Relaxed structures: F-43m InP(111)B on R-3m Bi2Te2Se(0001)

4 cells of InP(111)B on 4 of Bi2Te2Se(0001), with [1-10] along [1-210]; the film is strained by +3.5% and +3.5% in the plane and −2.0% along its normal. The learned potential PET-MAD placed the film on the substrate, for up to three pairs of terminations. DFT then relaxed up to 6 Å on each side of the interface, with the rest of the substrate held and the rest of the film rigid, and the same atoms of each slab alone.

The interface (24 Bi, 28 In, 28 P, 12 Se and 24 Te atoms), relaxed in r2SCAN+rVV10:
116
Lattice="8.6126 0 0 -4.3063 7.4588 0 0 0 64.8" pbc="T T F"
Te 0.008 0.005 6.731
Te 4.315 0.005 6.731
Te -2.145 3.734 6.731
Te 2.162 3.734 6.731
Bi 2.159 1.248 8.486
Bi 6.466 1.248 8.486
Bi 0.006 4.977 8.486
Bi 4.313 4.977 8.486
Se 0.005 2.49 10.337
Se 4.311 2.49 10.337
Se -2.148 6.219 10.337
Se 2.158 6.219 10.337
Bi 0 0 12.173
Bi 4.306 0 12.173
Bi -2.153 3.729 12.173
Bi 2.153 3.729 12.173
Te 2.153 1.243 13.932
Te 6.46 1.243 13.932
Te 0 4.973 13.932
Te 4.306 4.973 13.932
Te 0 2.486 17.036
Te 4.306 2.486 17.036
Te -2.153 6.216 17.036
Te 2.153 6.216 17.036
Bi 0 0 18.795
Bi 4.306 0 18.795
Bi -2.153 3.729 18.795
Bi 2.153 3.729 18.795
Se 2.153 1.243 20.642
Se 6.46 1.243 20.642
Se 0 4.973 20.642
Se 4.306 4.973 20.642
Bi 0 2.486 22.488
Bi 4.306 2.486 22.488
Bi -2.153 6.216 22.488
Bi 2.153 6.216 22.488
Te 0 0 24.247
Te 4.306 0 24.247
Te -2.153 3.729 24.247
Te 2.153 3.729 24.247
Te 2.153 1.243 27.351
Te 6.46 1.243 27.351
Te 0 4.973 27.351
Te 4.306 4.973 27.351
Bi 0 2.486 29.11
Bi 4.306 2.486 29.11
Bi -2.153 6.216 29.11
Bi 2.153 6.216 29.11
Se 8.61 0 30.943
Se 2.152 3.729 30.953
Se 6.459 3.728 30.953
Se -0.001 7.457 30.953
Bi 2.174 1.256 32.792
Bi 6.435 1.254 32.8
Bi 4.303 4.939 32.791
Bi 0.001 4.967 32.777
Te -0.006 2.46 34.559
Te 4.298 2.487 34.587
Te -2.181 6.228 34.551
Te 2.17 6.228 34.557
In -0.03 4.992 36.659
P 8.598 0.013 37.71
P 1.983 3.831 37.942
P -0.014 7.312 37.947
P -2.029 3.821 37.952
In 4.285 2.502 38.4
In -0.019 2.329 38.817
In -2.313 6.314 38.818
In 2.282 6.317 38.815
P 4.297 2.498 41.087
P -0.006 2.489 41.347
P -2.167 6.23 41.349
P 2.153 6.229 41.346
In 2.147 1.253 42.05
In 6.454 1.253 42.05
In -0.006 4.982 42.05
In 4.3 4.982 42.05
P 2.147 1.253 44.603
P 6.453 1.253 44.603
P -0.006 4.982 44.603
P 4.3 4.982 44.603
In -0.006 0.009 45.381
In 4.3 0.009 45.381
In -2.159 3.739 45.381
In 2.147 3.739 45.381
P -0.006 0.01 47.934
P 4.3 0.01 47.934
P -2.159 3.739 47.934
P 2.147 3.739 47.934
In -0.006 2.496 48.712
In 4.3 2.496 48.712
In -2.159 6.225 48.712
In 2.147 6.225 48.712
P -0.006 2.496 51.265
P 4.3 2.496 51.265
P -2.159 6.226 51.265
P 2.147 6.226 51.265
In 2.147 1.253 52.043
In 6.454 1.253 52.043
In -0.006 4.982 52.043
In 4.3 4.982 52.043
P 2.156 1.254 54.596
P 6.454 1.254 54.596
P -0.001 4.981 54.597
P 4.304 4.975 54.596
In -0.001 0.008 55.33
In 4.306 0.026 55.4
In 2.166 3.73 55.401
In 6.444 3.73 55.401
P 0.001 0.005 57.941
P 4.31 0.225 57.992
P 2.344 3.626 57.993
P 6.275 3.631 57.994
In 0.001 2.673 58.082
In -1.994 6.135 58.085
In 1.995 6.13 58.084

The strained slab of F-43m InP(111)B alone (28 In and 28 P atoms), relaxed in r2SCAN+rVV10:
56
Lattice="8.6126 0 0 -4.3063 7.4588 0 0 0 34.56" pbc="T T F"
In 6.43 1.266 6.607
P 2.139 3.746 7.583
P 4.425 0.093 7.843
P 8.448 0.103 7.833
P 6.445 3.591 7.841
In -2.177 6.237 8.274
In 0.148 2.602 8.698
In 4.126 2.599 8.704
In 2.135 6.041 8.699
P -2.167 6.231 10.967
P -0.008 2.502 11.229
P 4.292 2.502 11.235
P 2.142 6.226 11.23
In 2.143 1.257 11.933
In 6.449 1.257 11.933
In -0.01 4.986 11.933
In 4.296 4.986 11.933
P 2.143 1.258 14.486
P 6.449 1.258 14.486
P -0.01 4.987 14.486
P 4.296 4.987 14.486
In 4.296 0.014 15.264
In 8.602 0.014 15.264
In 2.143 3.743 15.264
In 6.449 3.743 15.264
P 4.296 0.014 17.817
P 8.602 0.014 17.817
P 2.143 3.744 17.817
P 6.449 3.744 17.817
In -0.01 2.5 18.595
In 4.296 2.5 18.595
In -2.163 6.229 18.595
In 2.143 6.229 18.595
P -0.01 2.501 21.148
P 4.296 2.501 21.148
P -2.164 6.23 21.148
P 2.143 6.23 21.148
In 2.143 1.257 21.926
In 6.449 1.257 21.926
In -0.01 4.986 21.926
In 4.296 4.986 21.926
P 2.152 1.258 24.478
P 6.45 1.259 24.478
P -0.005 4.985 24.48
P 4.3 4.98 24.479
In -0.005 0.012 25.212
In 4.302 0.03 25.283
In 2.162 3.734 25.284
In 6.439 3.734 25.284
P -0.003 0.009 27.823
P 4.305 0.23 27.874
P 2.34 3.631 27.876
P 6.271 3.635 27.877
In -0.003 2.677 27.965
In -1.998 6.139 27.968
In 1.991 6.135 27.966

The interface (24 Bi, 28 In, 28 P, 12 Se and 24 Te atoms), relaxed in r2SCAN+rVV10:
116
Lattice="8.6126 0 0 -4.3063 7.4588 0 0 0 67.2" pbc="T T F"
Te 0.008 0.005 6.956
Te 4.315 0.005 6.956
Te -2.145 3.734 6.956
Te 2.162 3.734 6.956
Bi 2.159 1.248 8.711
Bi 6.466 1.248 8.711
Bi 0.006 4.977 8.711
Bi 4.313 4.977 8.711
Se 0.005 2.49 10.562
Se 4.311 2.49 10.562
Se -2.148 6.219 10.562
Se 2.158 6.219 10.562
Bi 0 0 12.398
Bi 4.306 0 12.398
Bi -2.153 3.729 12.398
Bi 2.153 3.729 12.398
Te 2.153 1.243 14.157
Te 6.46 1.243 14.157
Te 0 4.973 14.157
Te 4.306 4.973 14.157
Te 0 2.486 17.261
Te 4.306 2.486 17.261
Te -2.153 6.216 17.261
Te 2.153 6.216 17.261
Bi 0 0 19.02
Bi 4.306 0 19.02
Bi -2.153 3.729 19.02
Bi 2.153 3.729 19.02
Se 2.153 1.243 20.867
Se 6.46 1.243 20.867
Se 0 4.973 20.867
Se 4.306 4.973 20.867
Bi 0 2.486 22.713
Bi 4.306 2.486 22.713
Bi -2.153 6.216 22.713
Bi 2.153 6.216 22.713
Te 0 0 24.472
Te 4.306 0 24.472
Te -2.153 3.729 24.472
Te 2.153 3.729 24.472
Te 2.153 1.243 27.576
Te 6.46 1.243 27.576
Te 0 4.973 27.576
Te 4.306 4.973 27.576
Bi 0 2.486 29.335
Bi 4.306 2.486 29.335
Bi -2.153 6.216 29.335
Bi 2.153 6.216 29.335
Se 0.023 0.018 31.186
Se 4.274 0.017 31.193
Se 2.148 3.697 31.186
Se 6.457 3.729 31.163
Bi 6.463 1.246 33.025
Bi -0.005 4.96 33.024
Bi 4.31 4.965 33.012
Bi 2.153 1.238 33.059
Te -0.039 2.506 34.792
Te 4.334 2.509 34.784
Te -2.162 6.173 34.783
Te 2.149 6.214 34.763
P 2.133 3.816 37.601
P 0.041 7.445 37.606
P 4.231 7.449 37.599
In 0.442 2.241 38.627
In 3.833 2.245 38.623
In 2.139 6.236 38.617
In -2.172 6.76 38.622
P -0.045 2.525 41.131
P 4.328 2.523 41.128
P -2.164 6.198 41.129
P 2.144 6.234 41.178
In 6.448 1.24 41.915
In 2.142 1.263 41.916
In 0.008 5.004 41.915
In 4.277 5.002 41.915
P 2.151 1.256 44.476
P 6.457 1.256 44.476
P -0.002 4.985 44.476
P 4.304 4.985 44.476
In -0.002 0.012 45.253
In 4.304 0.012 45.253
In -2.155 3.742 45.253
In 2.151 3.742 45.253
P -0.002 0.013 47.807
P 4.304 0.013 47.807
P -2.155 3.742 47.807
P 2.151 3.742 47.807
In -0.002 2.498 48.584
In 4.304 2.498 48.584
In -2.155 6.228 48.584
In 2.151 6.228 48.584
P -0.002 2.499 51.138
P 4.304 2.499 51.138
P -2.155 6.228 51.138
P 2.151 6.228 51.138
In 2.151 1.255 51.915
In 6.457 1.255 51.915
In -0.002 4.985 51.915
In 4.304 4.985 51.915
P 2.151 1.256 54.469
P 6.457 1.256 54.469
P -0.002 4.985 54.469
P 4.304 4.985 54.469
In -0.006 0.012 55.146
In 4.309 0.011 55.146
In 2.151 3.747 55.148
In -2.156 3.744 55.503
P 8.596 0.002 57.688
P 2.155 3.772 57.688
P 0.025 7.457 57.69
In 2.16 6.232 57.896
P -2.154 3.74 58.231
In 4.072 2.365 58.747
In 0.232 2.367 58.75
In -2.152 6.491 58.753
P 2.151 1.256 60.257

The strained slab of F-43m InP(111)B alone (28 In and 28 P atoms), relaxed in r2SCAN+rVV10:
56
Lattice="8.6126 0 0 -4.3063 7.4588 0 0 0 35.84" pbc="T T F"
P 2.14 3.808 6.594
P 0.045 7.448 6.593
P 4.247 7.452 6.594
In 0.464 2.233 7.623
In 3.825 2.234 7.619
In 2.146 6.236 7.61
In -2.162 6.78 7.621
P -0.038 2.522 10.122
P 4.335 2.521 10.119
P -2.156 6.196 10.121
P 2.149 6.233 10.17
In 6.454 1.238 10.907
In 2.148 1.262 10.91
In 0.016 5.002 10.907
In 4.283 5.001 10.906
P 2.158 1.254 13.468
P 6.464 1.254 13.468
P 0.005 4.984 13.468
P 4.311 4.984 13.468
In 0.005 0.011 14.246
In 4.311 0.011 14.246
In -2.148 3.74 14.246
In 2.158 3.74 14.246
P 0.005 0.011 16.799
P 4.311 0.011 16.799
P -2.148 3.741 16.799
P 2.158 3.741 16.799
In 0.005 2.497 17.577
In 4.311 2.497 17.577
In -2.148 6.226 17.577
In 2.158 6.226 17.577
P 0.005 2.498 20.13
P 4.311 2.498 20.13
P -2.148 6.227 20.13
P 2.158 6.227 20.13
In 2.158 1.254 20.908
In 6.464 1.254 20.908
In 0.005 4.983 20.908
In 4.311 4.983 20.908
P 2.158 1.254 23.461
P 6.464 1.254 23.461
P 0.005 4.984 23.461
P 4.311 4.984 23.461
In 0.001 0.01 24.138
In 4.315 0.01 24.139
In 2.158 3.746 24.14
In -2.149 3.742 24.495
P 8.603 0.001 26.681
P 2.162 3.77 26.68
P 0.032 7.455 26.682
In 2.166 6.231 26.888
P -2.147 3.739 27.224
In 0.238 2.366 27.743
In 4.078 2.364 27.74
In -2.145 6.489 27.745
P 2.158 1.254 29.249
